Relaxed surfaces of Pd2TiO6 (Cmmm)

Miller indices refer to the conventional cell with roughly a = 6.4 Å, b = 19.3 Å, c = 3.0 Å. A slab's termination, or an adsorbate's site, needn't be the most stable one. Unless it was free, the lattice is the bulk crystal's, which may come from another functional.

A (010) slab (24 O, 8 Pd and 4 Ti atoms), relaxed in r2SCAN with the first 22 atoms held:
36
Lattice="3.0622 0 0 0 6.418 0 0 0 33.3533" pbc="T T F"
Pd 1.531 0 11.838
O 0 1.245 11.838
Pd 0 3.209 11.838
O 0 5.173 11.838
O 1.531 3.209 13.104
O 1.531 0 13.814
Pd 0 0 15.053
O 0 1.987 15.062
Ti 1.531 3.209 15.062
O 0 4.431 15.062
O 1.531 0 16.327
O 1.531 3.209 17.027
Ti 1.531 0 18.292
O 0 1.222 18.291
Pd 0 3.209 18.3
O 0 5.196 18.291
O 1.531 3.209 19.539
O 1.531 0 20.25
Pd 0 0 21.515
O 0 1.964 21.515
Pd 1.531 3.209 21.515
O 0 4.454 21.515
O 1.531 0 7.334
O 0 2.018 8.474
O 0 4.4 8.474
Pd 0 0 8.566
Ti 1.531 3.209 8.745
O 1.531 0 9.851
O 1.531 3.209 10.552
O 1.531 0 22.802
O 1.531 3.209 23.502
Ti 1.531 0 24.608
Pd 0 3.209 24.788
O 0 1.191 24.879
O 0 5.227 24.879
O 1.531 3.209 26.019

A (100) slab (48 O, 16 Pd and 8 Ti atoms), relaxed in r2SCAN with the first 30 atoms held:
72
Lattice="3.0622 0 0 0 19.3532 0 0 0 26.8176" pbc="T T F"
Pd 0 0 11.804
O 1.531 1.265 11.804
Ti 1.531 3.223 11.804
O 1.531 5.188 11.804
Pd 0 6.462 11.804
O 1.531 7.701 11.804
Pd 1.531 9.677 11.804
O 1.531 11.652 11.804
Pd 0 12.891 11.804
O 1.531 14.165 11.804
Ti 1.531 16.13 11.804
O 1.531 18.088 11.804
O 0 3.224 13.026
O 0 9.677 13.05
O 0 16.129 13.026
O 0 0 13.768
O 0 6.453 13.791
O 0 12.9 13.791
Pd 1.531 0 15.013
O 1.531 1.976 15.013
Pd 0 3.215 15.013
O 1.531 4.488 15.013
Ti 1.531 6.453 15.013
O 1.531 8.411 15.013
Pd 0 9.677 15.013
O 1.531 10.942 15.013
Ti 1.531 12.9 15.013
O 1.531 14.865 15.013
Pd 0 16.138 15.013
O 1.531 17.378 15.013
O 0 0 7.325
O 0 6.402 7.467
O 0 12.951 7.467
O 1.531 1.965 8.338
O 1.531 17.388 8.338
O 1.531 8.442 8.399
O 1.531 10.912 8.399
O 1.531 4.415 8.451
Ti 1.531 6.444 8.502
Ti 1.531 12.909 8.502
O 1.531 14.938 8.451
Pd 1.531 0 8.561
Pd 0 3.174 8.602
Pd 0 9.677 8.584
Pd 0 16.179 8.602
O 0 0 9.827
O 0 6.45 9.869
O 0 12.904 9.869
O 0 9.677 10.535
O 0 3.197 10.555
O 0 16.156 10.555
O 0 0 16.283
O 0 6.479 16.263
O 0 12.874 16.263
O 0 3.227 16.949
O 0 16.126 16.949
O 0 9.677 16.991
Pd 0 0 18.234
Pd 0 6.502 18.215
Pd 0 12.851 18.215
Ti 1.531 3.232 18.316
Pd 1.531 9.677 18.257
Ti 1.531 16.121 18.316
O 1.531 1.235 18.419
O 1.531 5.262 18.367
O 1.531 14.092 18.367
O 1.531 18.118 18.419
O 1.531 7.712 18.48
O 1.531 11.642 18.48
O 0 3.274 19.351
O 0 16.079 19.351
O 0 9.677 19.493

A (130) slab (36 O, 12 Pd and 6 Ti atoms), relaxed in r2SCAN with the first 24 atoms held:
54
Lattice="3.0622 0 0 0 13.6497 0 0 0 27.8498" pbc="T T F"
O 1.531 3.63 11.4
O 1.531 8.19 11.389
O 1.531 12.731 11.398
O 0 1.379 11.915
O 0 5.911 11.9
O 0 10.477 11.917
Ti 1.531 2.241 12.781
Pd 1.531 6.79 12.783
Ti 1.531 11.338 12.784
O 0 3.103 13.648
O 0 7.668 13.666
O 0 12.2 13.65
O 1.531 0.848 14.167
O 1.531 5.389 14.176
O 1.531 9.95 14.165
Pd 0 4.511 15.05
Pd 0 9.053 15.058
Pd 0 13.595 15.065
O 1.531 3.608 15.948
O 1.531 8.156 15.95
O 1.531 12.717 15.939
O 0 10.438 16.45
O 0 1.353 16.467
O 0 5.906 16.465
O 0 1.421 7.302
O 0 6.216 7.302
O 0 10.774 7.319
Pd 1.531 2.197 8.236
Ti 1.531 6.681 8.247
Ti 1.531 11.262 8.256
O 0 3.297 8.893
O 0 7.77 9.042
O 0 12.368 9.035
O 1.531 5.399 9.585
O 1.531 9.964 9.582
O 1.531 1.024 9.79
Pd 0 4.493 10.485
Pd 0 9.053 10.497
Pd 0 13.635 10.497
Ti 1.531 2.168 17.336
Ti 1.531 6.739 17.312
Pd 1.531 11.32 17.352
O 0 3.133 18.149
O 0 7.688 18.137
O 0 12.363 18.09
O 1.531 5.451 18.748
O 1.531 0.928 18.788
O 1.531 10.13 18.908
Pd 0 9.031 19.546
Pd 0 4.454 19.568
Pd 0 13.574 19.625
O 1.531 3.7 20.503
O 1.531 8.223 20.456
O 1.531 12.86 20.59

A (110) slab (24 O, 8 Pd and 4 Ti atoms), relaxed in r2SCAN with the first 16 atoms held:
36
Lattice="3.0622 0 0 0 10.1948 0 0 0 27.4437" pbc="T T F"
O 0 8.77 11.433
Pd 0 2.02 11.578
O 0 5.465 11.723
O 1.531 0.819 11.976
Ti 1.531 9.156 12.592
O 1.531 7.29 13.211
O 0 2.638 13.442
Pd 0 6.082 13.612
O 0 9.54 13.753
O 1.531 4.905 14.002
Pd 1.531 3.03 14.624
O 1.531 1.155 15.246
O 0 6.716 15.495
Pd 0 10.174 15.636
O 0 3.422 15.806
O 1.531 8.965 16.037
O 0 0.874 7.35
Pd 1.531 0.989 8.555
O 1.531 9.231 8.877
O 0 4.694 9.453
Pd 0 8.157 9.534
O 0 1.512 9.684
O 1.531 6.928 9.73
Ti 1.531 5.023 10.448
O 1.531 3.201 11.19
Ti 1.531 7.092 16.605
O 1.531 5.282 17.351
O 0 0.591 17.476
Pd 0 4.045 17.665
O 0 7.518 17.794
O 1.531 2.96 18.265
Ti 1.531 0.979 18.793
O 1.531 9.284 19.415
Pd 0 8.044 19.653
O 0 1.311 19.772
O 1.531 6.937 20.133
